Relaxed point defects in TeSe3O (P1)

Each is one defect in a periodic cell, named by the atoms that it adds and removes. Nearby atoms may have rearranged, and its site needn't be the most stable one. Unless it was free, the lattice is the bulk crystal's, which may come from another functional.

One Te vacancy (O12Se36Te11), relaxed in r2SCAN+rVV10:
59
Lattice="-6.1811 4.1446 9.6835 6.6938 4.06 9.563 -7.3356 16.5169 9.6748" pbc="T T T"
Se 0.062 0.141 0.266
Se -0.157 2.623 3.407
Se -1.737 3.303 5.062
Se -0.308 4.053 6.779
Te -5.097 8.055 8.227
Te -0.579 7.673 8.266
O -3.235 8.192 8.669
Te 2.509 4.049 9.452
Te -2.501 10.183 9.454
O -0.974 8.95 9.717
O -5.427 9.074 9.824
Se -0.215 5.911 10.163
Se 3.986 5.951 10.159
Se -5.359 12.338 10.354
Se 0.998 9.549 11.912
Se -3.335 9.63 11.941
Se -8.154 15.827 11.913
Se -7.558 9.606 12.226
Se -2.174 6.847 12.91
Se 2.178 6.799 12.889
Se -2.782 13.074 12.96
Se -7.059 13.072 13.127
Se 2.264 10.805 13.397
Se -2.015 10.867 13.387
Se -6.221 10.911 13.6
Se -6.907 16.935 13.6
Se 0.672 7.37 14.627
Se -0.019 13.559 14.635
Se -4.239 13.642 14.747
Se -3.567 7.386 14.751
Se -8.564 13.665 14.855
Se 2.057 8.218 16.33
Se -2.023 8.088 16.405
Se -2.726 14.34 16.416
Se 1.434 14.292 16.354
Se -7.127 14.455 16.557
Te -2.51 11.889 17.716
Te -3.016 18.073 17.718
O -0.655 12.072 17.806
Te -7.342 18.008 17.841
O -1.143 18.09 17.815
O -5.516 18.3 17.93
Te -11.882 18.392 17.861
O -4.941 12.234 18.049
O -9.967 18.633 18.31
Te -9.268 20.476 19.034
Te -4.303 14.373 19.172
O -2.781 13.083 19.273
O -3.385 19.196 19.281
O -7.692 19.312 19.296
Te -0.224 14.566 19.388
O -12.057 19.626 19.407
Se -7.074 16.271 19.872
Se -2.784 16.259 19.932
Se -5.747 19.924 21.533
Se -10.171 20.031 21.49
Se -4.671 17.139 22.594
Se -8.797 21.137 22.999
Se -4.429 21.107 23.03
